Relaxed structures from a DFT study of these cases:
- tetrakis(dimethylamido)titanium adsorbed on a full inhibitor layer of acetic acid (bound by AcOH + NH2* → C2H3O2* + NH3; 4.3 per nm²) on amorphous Si3N4 with 4.3 NH2 and 4.3 NH per nm²
- the reaction N-H* + Ti(NMe2)4 → N-Ti(NMe2)3* + HNMe2 (Ti(NMe2)4 = tetrakis(dimethylamido)titanium) at a full inhibitor layer of acetic acid (bound by AcOH + NH2* → C2H3O2* + NH3; 4.3 per nm²) on amorphous Si3N4 with 4.3 NH2 and 4.3 NH per nm²
- the reaction [C2H3O2]* + Ti(NMe2)4 → NMe2* + [C2H3O2]Ti(NMe2)3 (Ti(NMe2)4 = tetrakis(dimethylamido)titanium) at a full inhibitor layer of acetic acid (bound by AcOH + NH2* → C2H3O2* + NH3; 4.3 per nm²) on amorphous Si3N4 with 4.3 NH2 and 4.3 NH per nm²
- tetrakis(dimethylamido)titanium adsorbed on a full inhibitor layer of acetic acid (bound by AcOH + NH2* → C2H3O2* + NH3; 4.3 per nm²), less one molecule per cell, on amorphous Si3N4 with 4.3 NH2 and 4.3 NH per nm²
- the reaction N-H* + Ti(NMe2)4 → N-Ti(NMe2)3* + HNMe2 (Ti(NMe2)4 = tetrakis(dimethylamido)titanium) at a full inhibitor layer of acetic acid (bound by AcOH + NH2* → C2H3O2* + NH3; 4.3 per nm²), less one molecule per cell, on amorphous Si3N4 with 4.3 NH2 and 4.3 NH per nm²
- the reaction [C2H3O2]* + Ti(NMe2)4 → NMe2* + [C2H3O2]Ti(NMe2)3 (Ti(NMe2)4 = tetrakis(dimethylamido)titanium) at a full inhibitor layer of acetic acid (bound by AcOH + NH2* → C2H3O2* + NH3; 4.3 per nm²), less one molecule per cell, on amorphous Si3N4 with 4.3 NH2 and 4.3 NH per nm²

They can include metastable forms and reference structures, such as a clean host or a free molecule. Learned potentials proposed many of the starting structures, and made any amorphous part.

A slab (C10H33N41O10Si31), relaxed in r2SCAN+rVV10 with the first 39 atoms held:
125
Lattice="10.7284 0 0 0.5929 10.8538 0 0 0 25" pbc="T T F"
H 2.188 4.547 6
H 5.754 2.33 6.18
H 10.494 4.261 6.169
H 3.997 7.335 6.398
H 6.981 8.052 6.418
H 3.483 2.948 6.589
H 6.258 10.457 6.727
H 5.228 4.859 6.786
Si 1.007 4.577 6.898
H 1.956 8.568 7.009
H 10.335 1.802 7.179
N 3.734 6.919 7.282
Si 5.192 1.868 7.478
N 3.711 2.662 7.536
N 8.811 6.255 7.483
H 2.967 10.382 7.474
N 5.474 0.144 7.553
H 8.732 0.884 7.606
H 11.187 8.916 7.608
N 0.959 6.191 7.706
Si 7.428 7.49 7.714
N 8.138 0.096 7.828
Si 4.791 5.75 7.882
Si 2.231 7.385 7.867
N 10.335 8.554 8.019
N 1.193 3.546 8.275
Si 10.277 6.88 8.401
N 3.258 10.443 8.433
Si 10.619 2.415 8.501
N 6.178 6.616 8.522
Si 6.697 0.455 8.707
N 6.376 2.136 8.839
Si 2.889 3.427 8.774
Si 9.291 9.658 8.783
Si 8.696 4.95 8.914
N 7.897 8.588 8.904
N 9.094 3.269 8.985
N 3.942 4.813 9.137
N 2.371 7.853 9.543
Si 2.26 0.793 9.617
N 0.537 1.142 9.573
Si 3.484 9.26 9.636
Si 7.493 3.038 9.836
N 9.796 5.962 9.789
N 7.269 4.743 9.878
N 3.081 2.263 9.989
N 4.978 8.63 10.018
Si 6.634 8.919 10.034
Si 6.419 6.199 10.212
N 7.106 10.529 10.345
N 9.643 10.505 10.316
Si 3.932 5.091 10.829
N 3.416 10.559 10.81
Si 10.515 0.26 10.902
Si 1.968 7.067 11.103
N 7.047 7.587 11.083
N 5.01 6.29 11.236
N 2.299 5.335 11.272
Si 10.031 5.747 11.45
N 7.775 2.502 11.473
Si 8.422 10.295 11.517
Si 3.669 2.455 11.602
N 4.659 3.798 11.633
Si 4.706 7.941 11.641
N 0.961 9.686 11.627
N 0.385 7.048 11.749
N 10.51 4.104 11.817
N 3.035 7.995 12.141
N 4.749 1.264 12.162
N 10.465 1.36 12.282
Si 9.418 2.762 12.274
Si 1.44 4.23 12.321
Si 4.381 10.711 12.259
Si 10.651 8.559 12.439
N 8.974 8.833 12.37
Si 6.444 1.719 12.499
N 2.217 2.698 12.545
N 8.706 5.99 12.508
Si 7.941 7.486 12.503
H 4.907 4.102 12.572
N 5.254 9.283 12.604
Si 2.145 9.361 12.848
N 7.303 0.307 12.864
Si 1.281 1.391 13.191
N 2.938 10.842 13.311
H 8.747 5.472 13.38
H 5.782 9.237 13.461
H 7.738 0.205 13.774
O 6.284 2.733 13.826
O 9.08 3.175 13.851
O 1.312 4.935 13.86
O 6.95 7.557 13.856
N 0.878 8.785 13.882
O 3.513 5.231 14.177
C 2.369 5.335 14.57
H 0.974 8.088 14.605
O 0.814 1.741 14.73
C 5.717 2.258 14.973
O 5.364 1.112 15.097
C 9.008 2.568 15.058
C 7.08 6.955 15.056
O 8.609 1.442 15.218
O 8.066 6.335 15.378
H 5.04 6.573 15.411
H 4.781 4 15.686
C 1.593 1.781 15.85
H 10.455 3.843 15.93
C 2.001 5.921 15.9
C 5.853 7.13 15.889
H 5.563 8.182 15.914
C 5.582 3.328 16.004
H 0.941 6.162 15.962
O 2.272 2.738 16.109
H 6.497 3.916 16.066
H 2.613 6.802 16.096
H 2.454 10.574 16.125
C 9.45 3.483 16.153
H 8.808 4.364 16.183
C 1.435 0.556 16.685
H 2.235 5.172 16.66
H 0.374 0.338 16.816
H 6.023 6.755 16.895
H 5.326 2.887 16.962
H 9.428 2.96 17.107
H 1.943 0.67 17.639

A slab (C18H57N45O10Si31Ti), relaxed in r2SCAN+rVV10 with the first 39 atoms held:
162
Lattice="10.7284 0 0 0.5929 10.8538 0 0 0 30" pbc="T T F"
H 2.188 4.547 6
H 5.754 2.33 6.18
H 10.494 4.261 6.169
H 3.997 7.335 6.398
H 6.981 8.052 6.417
H 3.483 2.948 6.589
H 6.258 10.457 6.727
H 5.228 4.859 6.786
Si 1.007 4.577 6.898
H 1.956 8.568 7.009
H 10.335 1.802 7.178
N 3.734 6.919 7.282
Si 5.192 1.868 7.478
N 3.711 2.662 7.536
N 8.811 6.255 7.483
H 2.967 10.382 7.474
N 5.474 0.144 7.553
H 8.732 0.884 7.606
H 11.187 8.916 7.608
N 0.959 6.191 7.706
Si 7.428 7.49 7.714
N 8.138 0.096 7.828
Si 4.791 5.75 7.882
Si 2.231 7.385 7.867
N 10.335 8.554 8.019
N 1.193 3.546 8.275
Si 10.277 6.88 8.401
N 3.258 10.443 8.433
Si 10.619 2.415 8.501
N 6.178 6.616 8.522
Si 6.697 0.455 8.707
N 6.376 2.136 8.839
Si 2.889 3.427 8.774
Si 9.291 9.658 8.783
Si 8.696 4.95 8.914
N 7.897 8.588 8.904
N 9.094 3.269 8.985
N 3.942 4.813 9.137
N 2.371 7.853 9.543
Si 2.272 0.802 9.612
N 0.555 1.16 9.563
Si 3.473 9.26 9.634
Si 7.486 3.04 9.848
N 9.809 5.952 9.775
N 7.276 4.755 9.896
N 3.065 2.286 10.017
N 4.98 8.64 9.952
Si 6.619 8.947 10.01
Si 6.414 6.212 10.232
N 7.115 10.542 10.322
N 9.668 10.572 10.265
Si 3.935 5.06 10.831
N 3.409 10.562 10.799
Si 10.543 0.278 10.881
Si 2.015 7.057 11.112
N 4.99 6.274 11.207
N 6.872 7.691 11.227
N 2.322 5.315 11.333
Si 10.023 5.757 11.44
Si 8.465 10.289 11.439
N 7.748 2.497 11.501
Si 3.651 2.458 11.64
Si 4.825 7.955 11.602
N 0.986 9.687 11.571
N 4.668 3.782 11.657
N 0.418 7.026 11.725
N 10.488 4.106 11.835
N 4.727 1.235 12.13
N 3.099 8.014 12.117
N 9.033 8.809 12.168
N 10.47 1.358 12.276
Si 9.416 2.747 12.274
Si 4.338 10.701 12.264
Si 1.414 4.242 12.383
N 8.669 6.042 12.423
Si 10.683 8.552 12.352
Si 6.417 1.643 12.488
H 5.122 4.097 12.515
N 2.203 2.712 12.626
Si 7.947 7.563 12.606
N 5.22 9.291 12.656
N 7.276 0.214 12.805
Si 2.156 9.351 12.807
H 6.179 9.58 12.821
H 8.286 5.297 12.994
Si 1.269 1.371 13.241
N 2.912 10.831 13.296
H 7.764 0.162 13.694
H 4.092 6.511 13.824
N 0.875 8.767 13.827
O 6.209 2.461 13.937
O 9.057 3.157 13.858
O 1.252 5.07 13.855
O 6.443 5.064 14.075
H 3.84 4.811 14.193
N 7.542 7.697 14.289
H 1.014 7.991 14.459
C 4.235 5.746 14.589
H 6.345 9.438 14.572
O 0.695 1.556 14.782
H 8.897 6.11 14.752
O 5.265 0.657 14.9
C 5.686 5.549 14.894
C 5.581 1.818 14.96
C 8.774 2.537 15.017
C 7.155 8.894 15.022
O 8.533 1.361 15.129
C 8.586 7.082 15.119
H 4.226 8.395 15.083
C 1.453 4.832 15.159
H 9.464 7.748 15.174
H 8.004 9.58 15.172
H 3.674 6.016 15.481
O 2.01 3.859 15.6
H 10.815 6.434 15.635
C 1.301 1.145 15.933
H 8.156 4.354 15.934
H 2.762 9.019 15.885
H 4.258 9.955 15.906
H 4.325 3.159 15.986
C 0.966 5.947 16.041
H 6.825 8.593 16.023
C 3.857 8.938 15.953
O 2.487 1.164 16.105
C 5.297 2.68 16.14
O 6.073 5.881 16.112
H 1.764 6.691 16.134
H 8.203 6.961 16.134
C 8.801 3.503 16.16
H 6.053 3.445 16.284
H 9.82 3.879 16.283
H 11.045 10.692 16.49
C 0.298 0.655 16.932
H 5.202 2.041 17.015
H 0.767 5.557 17.037
H 8.479 3.008 17.074
H 10.309 1.44 17.167
N 4.244 8.273 17.18
Ti 5.35 6.826 17.6
H 0.812 0.332 17.834
H 8.227 9.094 18.25
H 2.695 8.97 18.436
C 3.792 8.97 18.37
H 6.519 9.526 18.364
H 4.127 10.015 18.361
H 8.903 6.775 18.494
N 6.914 7.469 18.502
H 5.981 4.218 18.646
N 4.358 5.557 18.628
H 7.679 5.521 18.711
H 2.523 6.564 18.739
C 7.278 8.846 18.75
H 4.4 3.466 18.845
H 2.404 4.796 18.753
C 7.932 6.553 18.963
C 4.998 4.35 19.104
C 2.997 5.653 19.103
H 4.179 8.492 19.279
H 7.411 9.043 19.824
H 8.071 6.608 20.053
H 5.131 4.36 20.196
H 2.953 5.658 20.203

A slab (C10H36N42O8Si31), relaxed in r2SCAN+rVV10 with the first 39 atoms held:
127
Lattice="10.7284 0 0 0.5929 10.8538 0 0 0 30" pbc="T T F"
H 2.188 4.547 6
H 5.754 2.33 6.18
H 10.494 4.261 6.169
H 3.997 7.335 6.398
H 6.981 8.052 6.417
H 3.483 2.948 6.589
H 6.258 10.457 6.727
H 5.228 4.859 6.786
Si 1.007 4.577 6.898
H 1.956 8.568 7.009
H 10.335 1.802 7.178
N 3.734 6.919 7.282
Si 5.192 1.868 7.478
N 3.711 2.662 7.536
N 8.811 6.255 7.483
H 2.967 10.382 7.474
N 5.474 0.144 7.553
H 8.732 0.884 7.606
H 11.187 8.916 7.608
N 0.959 6.191 7.706
Si 7.428 7.49 7.714
N 8.138 0.096 7.828
Si 4.791 5.75 7.882
Si 2.231 7.385 7.867
N 10.335 8.554 8.019
N 1.193 3.546 8.275
Si 10.277 6.88 8.401
N 3.258 10.443 8.433
Si 10.619 2.415 8.501
N 6.178 6.616 8.522
Si 6.697 0.455 8.707
N 6.376 2.136 8.839
Si 2.889 3.427 8.774
Si 9.291 9.658 8.783
Si 8.696 4.95 8.914
N 7.897 8.588 8.904
N 9.094 3.269 8.985
N 3.942 4.813 9.137
N 2.371 7.853 9.543
Si 2.261 0.792 9.614
N 0.541 1.149 9.572
Si 3.481 9.259 9.637
Si 7.49 3.041 9.834
N 9.802 5.959 9.79
N 7.268 4.749 9.876
N 3.086 2.259 9.982
N 4.978 8.631 9.996
Si 6.63 8.926 10.028
Si 6.421 6.21 10.225
N 7.105 10.534 10.343
N 9.646 10.528 10.301
Si 3.925 5.092 10.82
N 3.413 10.56 10.81
Si 10.52 0.263 10.896
Si 1.979 7.073 11.111
N 6.979 7.627 11.143
N 5.004 6.28 11.239
N 2.3 5.335 11.272
N 7.765 2.501 11.471
Si 10.014 5.76 11.458
Si 8.433 10.297 11.499
Si 3.659 2.445 11.594
N 4.647 3.791 11.618
Si 4.754 7.95 11.637
N 0.97 9.683 11.605
N 0.396 7.038 11.772
N 10.508 4.126 11.88
N 3.057 8.008 12.135
N 4.74 1.254 12.161
N 10.455 1.363 12.279
Si 9.411 2.767 12.283
N 8.994 8.84 12.32
Si 4.358 10.708 12.271
Si 1.449 4.247 12.351
Si 10.657 8.565 12.424
Si 6.437 1.704 12.476
N 2.213 2.696 12.533
H 5.037 4.066 12.511
N 8.639 5.98 12.452
Si 7.933 7.52 12.573
N 5.199 9.278 12.674
Si 2.145 9.367 12.843
N 7.276 0.285 12.857
Si 1.266 1.405 13.194
H 6.073 9.388 13.169
N 2.319 0.007 13.308
H 8.827 5.546 13.352
H 7.794 0.263 13.733
O 6.216 2.731 13.803
O 8.987 3.153 13.843
H 6.143 5.843 13.828
O 1.7 4.903 13.877
N 0.867 8.821 13.873
N 7.192 7.644 14.101
C 6.216 6.669 14.539
H 0.923 8.157 14.629
O 0.796 1.902 14.694
O 10.541 5.785 14.727
H 5.214 7.112 14.654
C 5.437 2.319 14.846
C 1.002 5.575 14.796
H 8.36 9.234 14.826
H 4.135 3.993 14.925
C 8.767 2.532 15.017
O 5.258 1.157 15.104
O 8.658 1.336 15.141
C 7.504 8.632 15.123
H 6.659 9.306 15.322
H 6.507 6.254 15.513
H 2.751 6.563 15.516
C 4.831 3.468 15.588
H 8.2 4.428 15.831
H 2.891 0.47 15.911
C 1.338 1.912 15.935
H 5.602 4.179 15.882
C 1.88 6.042 15.918
C 8.691 3.508 16.146
H 7.761 8.125 16.06
H 1.878 10.64 16.108
C 1.925 0.619 16.401
H 9.715 3.772 16.423
H 4.29 3.106 16.458
H 2.231 5.164 16.462
O 1.289 2.919 16.595
H 1.32 6.684 16.594
H 8.193 3.053 16.999
H 2.063 0.656 17.478

A molecule (C8H21N3O2Ti), relaxed in r2SCAN+rVV10:
35
C8H21N3O2Ti
C -1.108 -1.872 -3.532
C -0.671 -1.216 -2.261
O -1.291 -0.189 -1.832
O 0.313 -1.646 -1.598
H -0.546 -2.783 -3.712
H -0.959 -1.175 -4.359
H -2.176 -2.083 -3.483
Ti -0.023 -0.049 -0.134
C 2.892 0.121 0.845
N 1.794 0.427 -0.031
C 2.175 1.131 -1.235
H 3.386 1.037 1.201
H 2.534 -0.431 1.714
H 3.657 -0.485 0.339
H 1.295 1.316 -1.867
H 2.895 0.559 -1.836
H 2.616 2.113 -1.012
C -0.28 2.809 0.831
N -0.886 1.58 0.372
C -2.318 1.724 0.219
H 0.798 2.686 0.935
H -0.687 3.109 1.808
H -0.475 3.64 0.137
H -2.773 0.788 -0.106
H -2.786 2.023 1.168
H -2.571 2.494 -0.525
C -1.229 -0.9 2.506
N -0.417 -1.17 1.341
C 0.175 -2.495 1.394
H -1.643 0.104 2.454
H -2.057 -1.619 2.59
H -0.636 -0.984 3.428
H 0.808 -2.675 0.525
H 0.788 -2.61 2.3
H -0.596 -3.278 1.418

A slab (C16H56N46O8Si31Ti), relaxed in r2SCAN+rVV10 with the first 39 atoms held:
158
Lattice="10.7284 0 0 0.5929 10.8538 0 0 0 30" pbc="T T F"
H 2.188 4.547 6
H 5.754 2.33 6.18
H 10.494 4.261 6.169
H 3.997 7.335 6.398
H 6.981 8.052 6.418
H 3.483 2.948 6.589
H 6.258 10.457 6.727
H 5.228 4.859 6.786
Si 1.007 4.577 6.898
H 1.956 8.568 7.009
H 10.335 1.802 7.178
N 3.734 6.919 7.282
Si 5.192 1.868 7.478
N 3.711 2.662 7.536
N 8.811 6.255 7.483
H 2.967 10.382 7.474
N 5.474 0.144 7.553
H 8.732 0.884 7.606
H 11.187 8.916 7.608
N 0.959 6.191 7.706
Si 7.428 7.49 7.714
N 8.138 0.096 7.828
Si 4.791 5.75 7.882
Si 2.231 7.385 7.867
N 10.335 8.554 8.019
N 1.193 3.546 8.275
Si 10.277 6.88 8.401
N 3.258 10.443 8.433
Si 10.619 2.415 8.501
N 6.178 6.616 8.522
Si 6.697 0.455 8.707
N 6.376 2.136 8.839
Si 2.889 3.427 8.774
Si 9.291 9.658 8.783
Si 8.696 4.95 8.914
N 7.897 8.588 8.904
N 9.094 3.269 8.985
N 3.942 4.813 9.137
N 2.371 7.853 9.543
Si 2.26 0.797 9.614
N 0.54 1.138 9.559
Si 3.482 9.261 9.636
Si 7.496 3.031 9.832
N 9.798 5.961 9.786
N 7.271 4.74 9.885
N 3.08 2.266 9.997
N 4.979 8.641 10.027
Si 6.639 8.918 10.038
Si 6.423 6.199 10.214
N 7.104 10.531 10.345
N 9.643 10.515 10.315
Si 3.931 5.094 10.828
N 3.414 10.563 10.809
Si 10.524 0.26 10.895
Si 1.96 7.075 11.106
N 7.045 7.587 11.084
N 5.01 6.291 11.237
N 2.302 5.344 11.28
N 7.768 2.453 11.449
Si 10.025 5.75 11.45
Si 8.427 10.328 11.516
Si 3.661 2.455 11.617
N 4.653 3.798 11.637
Si 4.7 7.941 11.638
N 0.96 9.676 11.612
N 11.102 7.057 11.741
N 10.517 4.108 11.8
N 3.032 7.996 12.146
N 4.737 1.264 12.205
N 10.48 1.358 12.26
Si 9.417 2.775 12.302
Si 1.434 4.233 12.31
Si 4.368 10.708 12.258
Si 10.632 8.567 12.433
N 8.949 8.853 12.375
Si 6.445 1.734 12.483
N 8.712 6.007 12.511
Si 7.93 7.489 12.513
N 2.215 2.703 12.565
H 4.921 4.106 12.568
N 5.266 9.285 12.607
Si 2.131 9.361 12.849
N 7.386 0.386 12.894
Si 1.263 1.39 13.194
H 8.615 5.349 13.282
N 2.928 10.84 13.314
H 5.584 9.155 13.557
H 7.839 10.711 13.744
O 6.273 2.808 13.771
N 9.024 3.273 13.892
O 1.28 4.915 13.859
O 6.949 7.563 13.873
N 0.856 8.804 13.87
O 3.46 5.263 14.265
H 9.825 3.603 14.419
H 8.524 2.622 14.48
C 2.297 5.354 14.61
O 0.733 1.787 14.714
H 0.925 8.19 14.666
C 6.019 2.368 15.022
H 3.259 2.837 15.07
C 7.054 6.927 15.067
H 9.461 10.01 15.051
O 5.838 1.197 15.275
O 8.007 6.259 15.378
H 4.962 6.784 15.381
H 3.158 1.159 15.554
H 5.261 4.217 15.726
C 2.845 2.166 15.827
C 1.356 2.293 15.807
C 1.842 5.903 15.923
H 0.82 6.276 15.877
C 5.841 7.169 15.908
C 6.022 3.486 16.011
H 6.984 4.003 15.969
H 9.351 8.5 15.964
H 3.115 8.895 16.034
C 9.124 9.57 16
H 1.865 10.15 16.025
H 5.7 8.242 16.055
H 8.027 9.686 16.061
H 9.146 1.294 16.313
H 2.523 6.675 16.277
H 1.84 5.08 16.644
O 0.7 2.819 16.669
C 2.564 9.616 16.668
H 3.229 2.437 16.807
H 5.945 6.677 16.872
H 5.834 3.105 17.011
H 3.317 10.328 17.044
N 9.781 10.204 17.123
C 8.842 0.75 17.22
H 7.757 0.883 17.343
N 1.869 8.973 17.75
H 8.082 6.734 17.939
H 10.167 5.418 17.988
H 9.35 1.221 18.062
H 3.345 7.533 18.258
Ti 10.774 9.132 18.354
N 9.954 7.426 18.618
H 8.09 8.399 18.558
H 0.888 6.154 18.691
C 8.508 7.397 18.705
C 2.777 8.368 18.701
C 10.529 6.109 18.763
H 3.512 9.095 19.079
H 0.863 0.573 19.194
H 2.233 7.97 19.563
H 10.273 5.665 19.737
H 8.17 7.036 19.689
N 10.816 10.062 20.024
C 0.336 0.381 20.134
H 10.477 1.28 20.371
H 1.091 0.266 20.927
H 9.508 8.871 21.137
C 10.117 9.769 21.25
H 9.456 10.597 21.546
H 10.815 9.601 22.085

A slab (C16H56N46O8Si31Ti), relaxed in r2SCAN+rVV10 with the first 39 atoms held:
158
Lattice="10.7284 0 0 0.5929 10.8538 0 0 0 30" pbc="T T F"
H 2.188 4.547 6
H 5.754 2.33 6.18
H 10.494 4.261 6.169
H 3.997 7.335 6.398
H 6.981 8.052 6.417
H 3.483 2.948 6.589
H 6.258 10.457 6.727
H 5.228 4.859 6.786
Si 1.007 4.577 6.898
H 1.956 8.568 7.009
H 10.335 1.802 7.178
N 3.734 6.919 7.282
Si 5.192 1.868 7.478
N 3.711 2.662 7.536
N 8.811 6.255 7.483
H 2.967 10.382 7.474
N 5.474 0.144 7.553
H 8.732 0.884 7.606
H 11.187 8.916 7.608
N 0.959 6.191 7.706
Si 7.428 7.49 7.714
N 8.138 0.096 7.828
Si 4.791 5.75 7.882
Si 2.231 7.385 7.867
N 10.335 8.554 8.019
N 1.193 3.546 8.275
Si 10.277 6.88 8.401
N 3.258 10.443 8.433
Si 10.619 2.415 8.501
N 6.178 6.616 8.522
Si 6.697 0.455 8.707
N 6.376 2.136 8.839
Si 2.889 3.427 8.774
Si 9.291 9.658 8.783
Si 8.696 4.95 8.914
N 7.897 8.588 8.904
N 9.094 3.269 8.985
N 3.942 4.813 9.137
N 2.371 7.853 9.543
Si 2.261 0.796 9.616
N 0.541 1.139 9.56
Si 3.483 9.26 9.635
Si 7.492 3.034 9.839
N 9.799 5.96 9.786
N 7.27 4.742 9.881
N 3.078 2.267 9.999
N 4.979 8.635 10.026
Si 6.637 8.917 10.034
Si 6.42 6.197 10.212
N 7.101 10.53 10.339
N 9.64 10.521 10.314
Si 3.932 5.093 10.829
N 3.422 10.561 10.809
Si 10.52 0.266 10.894
Si 1.965 7.074 11.106
N 7.051 7.581 11.076
N 5.011 6.291 11.24
N 2.305 5.344 11.282
Si 10.042 5.74 11.445
N 7.756 2.484 11.47
Si 8.42 10.32 11.51
Si 3.668 2.456 11.615
N 4.659 3.799 11.637
Si 4.697 7.941 11.639
N 0.969 9.675 11.587
N 11.109 7.056 11.745
N 10.524 4.102 11.812
N 3.032 7.998 12.148
N 4.746 1.264 12.192
N 10.487 1.359 12.267
Si 9.403 2.757 12.334
Si 1.439 4.236 12.321
Si 4.382 10.708 12.257
Si 10.637 8.574 12.416
N 8.955 8.849 12.364
Si 6.451 1.731 12.509
N 8.717 5.997 12.497
Si 7.941 7.485 12.494
N 2.228 2.707 12.574
H 4.906 4.108 12.574
N 5.27 9.279 12.607
Si 2.135 9.373 12.836
N 7.354 0.352 12.875
Si 1.277 1.391 13.184
N 2.937 10.846 13.31
H 8.769 5.513 13.389
H 5.646 9.174 13.539
O 6.218 2.768 13.825
H 7.964 10.76 13.779
N 8.944 3.009 13.947
O 1.324 4.924 13.876
O 7.002 7.55 13.891
N 0.848 8.843 13.851
H 8.206 3.654 14.178
O 3.523 5.187 14.243
C 2.37 5.282 14.623
O 0.715 1.78 14.696
H 9.634 2.944 14.682
H 0.873 8.329 14.716
C 5.939 2.247 15.039
C 6.968 6.735 14.967
O 7.746 5.826 15.144
H 9.954 10.607 15.064
O 5.742 1.064 15.211
H 3.191 2.768 15.162
H 9.39 8.179 15.322
H 4.92 6.709 15.425
H 3.046 1.162 15.831
C 1.239 2.296 15.826
H 5.237 4.092 15.826
H 3.201 8.493 15.797
H 1.381 6.691 15.885
C 5.844 7.079 15.885
H 2.233 9.971 15.908
C 2.72 2.193 15.965
C 1.963 5.771 15.977
H 5.752 8.157 16.009
C 5.918 3.287 16.11
C 9.754 10.677 16.142
H 6.911 3.734 16.198
H 8.086 0.031 16.276
C 9.321 8.344 16.41
C 2.949 9.35 16.448
H 9.718 0.68 16.522
H 1.315 5.033 16.453
O 0.497 2.802 16.632
H 2.838 5.965 16.592
H 8.255 8.524 16.632
H 3.879 9.93 16.57
H 5.987 6.594 16.848
N 10.139 9.455 16.827
H 3.033 2.575 16.933
H 9.607 7.414 16.906
H 5.623 2.839 17.055
N 2.411 8.937 17.721
H 3.766 7.339 18.046
H 0.586 6.604 18.311
Ti 0.639 9.407 18.31
C 3.383 8.249 18.536
H 4.258 8.886 18.744
H 9.561 1.881 18.824
H 1.307 2.052 18.941
N 0.183 0.278 19.086
H 8.81 0.299 19.097
H 2.25 0.56 19.168
H 9.879 6.28 19.299
C 10.877 6.745 19.304
C 9.655 0.937 19.379
C 1.33 1.077 19.447
H 2.945 7.957 19.492
N 10.825 8.15 19.645
H 0.771 6.181 20.016
H 9.558 1.162 20.452
H 1.359 1.267 20.531
C 10.329 8.375 20.981
H 9.311 7.976 21.109
H 10.308 9.442 21.205
H 10.965 7.882 21.733

A slab (C16H56N46O8Si31Ti), relaxed in r2SCAN+rVV10 with the first 39 atoms held:
158
Lattice="10.7284 0 0 0.5929 10.8538 0 0 0 30" pbc="T T F"
H 2.188 4.547 6
H 5.754 2.33 6.18
H 10.494 4.261 6.169
H 3.997 7.335 6.398
H 6.981 8.052 6.417
H 3.483 2.948 6.589
H 6.258 10.457 6.727
H 5.228 4.859 6.786
Si 1.007 4.577 6.898
H 1.956 8.568 7.009
H 10.335 1.802 7.178
N 3.734 6.919 7.282
Si 5.192 1.868 7.478
N 3.711 2.662 7.536
N 8.811 6.255 7.483
H 2.967 10.382 7.474
N 5.474 0.144 7.553
H 8.732 0.884 7.606
H 11.187 8.916 7.608
N 0.959 6.191 7.706
Si 7.428 7.49 7.714
N 8.138 0.096 7.828
Si 4.791 5.75 7.882
Si 2.231 7.385 7.867
N 10.335 8.554 8.019
N 1.193 3.546 8.275
Si 10.277 6.88 8.401
N 3.258 10.443 8.433
Si 10.619 2.415 8.501
N 6.178 6.616 8.522
Si 6.697 0.455 8.707
N 6.376 2.136 8.839
Si 2.889 3.427 8.774
Si 9.291 9.658 8.783
Si 8.696 4.95 8.914
N 7.897 8.588 8.904
N 9.094 3.269 8.985
N 3.942 4.813 9.137
N 2.371 7.853 9.543
Si 2.262 0.796 9.616
N 0.541 1.139 9.562
Si 3.484 9.26 9.635
Si 7.492 3.034 9.838
N 9.797 5.962 9.785
N 7.27 4.742 9.882
N 3.081 2.267 9.998
N 4.979 8.636 10.027
Si 6.638 8.917 10.035
Si 6.421 6.197 10.212
N 7.103 10.53 10.34
N 9.641 10.518 10.315
Si 3.932 5.094 10.829
N 3.421 10.561 10.809
Si 10.521 0.265 10.896
Si 1.964 7.074 11.106
N 7.052 7.581 11.078
N 5.012 6.291 11.241
N 2.305 5.344 11.284
Si 10.04 5.738 11.443
N 7.756 2.482 11.468
Si 8.422 10.319 11.512
Si 3.669 2.455 11.614
N 4.656 3.801 11.64
Si 4.697 7.941 11.64
N 0.967 9.676 11.596
N 11.109 7.054 11.744
N 10.52 4.096 11.795
N 3.032 7.998 12.147
N 4.745 1.264 12.194
N 10.486 1.358 12.269
Si 9.402 2.756 12.329
Si 1.432 4.23 12.312
Si 4.381 10.708 12.258
Si 10.639 8.57 12.423
N 8.957 8.849 12.369
Si 6.452 1.73 12.508
N 8.719 5.996 12.499
Si 7.943 7.485 12.496
N 2.227 2.707 12.57
H 4.916 4.106 12.574
N 5.269 9.278 12.608
Si 2.136 9.371 12.84
N 7.356 0.352 12.876
Si 1.276 1.392 13.185
N 2.936 10.846 13.312
H 8.779 5.518 13.393
H 5.639 9.171 13.542
O 6.221 2.774 13.819
H 7.969 10.762 13.781
N 8.948 3.012 13.943
O 1.278 4.919 13.857
O 7.003 7.549 13.893
N 0.855 8.828 13.859
H 8.214 3.662 14.174
O 3.448 5.273 14.315
C 2.275 5.357 14.629
O 0.727 1.795 14.698
H 9.644 2.954 14.673
H 0.905 8.284 14.705
C 5.956 2.259 15.04
C 6.99 6.747 14.979
H 3.207 2.827 15.11
H 9.981 10.634 15.09
O 5.766 1.077 15.22
O 7.787 5.856 15.162
H 4.94 6.704 15.448
H 9.391 8.216 15.402
H 3.087 1.212 15.767
C 1.273 2.339 15.805
H 5.243 4.101 15.823
H 0.816 6.396 15.803
H 3.235 8.582 15.753
C 2.757 2.24 15.915
C 1.777 5.897 15.932
C 5.865 7.081 15.901
H 2.257 10.046 15.909
H 5.765 8.159 16.022
C 5.939 3.307 16.103
H 6.926 3.768 16.174
C 9.792 10.731 16.169
H 8.13 0.111 16.306
H 2.505 6.562 16.389
C 2.985 9.421 16.429
H 9.777 0.731 16.527
C 9.311 8.416 16.484
O 0.549 2.865 16.614
H 1.593 5.048 16.598
H 3.913 10.004 16.552
H 8.248 8.631 16.686
H 3.088 2.615 16.88
H 6.017 6.6 16.864
N 10.154 9.517 16.878
H 9.565 7.495 17.013
H 5.661 2.864 17.055
N 2.467 8.979 17.7
H 3.792 7.344 17.977
H 0.578 6.68 18.346
Ti 0.708 9.471 18.315
C 3.448 8.262 18.481
H 4.345 8.877 18.659
H 9.725 1.984 18.809
H 1.467 2.097 18.875
N 0.31 0.35 19.059
H 8.938 0.427 19.124
H 2.384 0.586 19.076
C 9.807 1.046 19.375
C 1.486 1.123 19.382
H 9.935 6.396 19.43
C 10.94 6.84 19.365
H 3.034 7.977 19.449
N 10.94 8.247 19.696
H 0.868 6.268 20.038
H 9.745 1.288 20.446
H 1.553 1.315 20.464
C 10.539 8.496 21.059
H 9.523 8.124 21.257
H 10.558 9.566 21.271
H 0.482 7.996 21.773
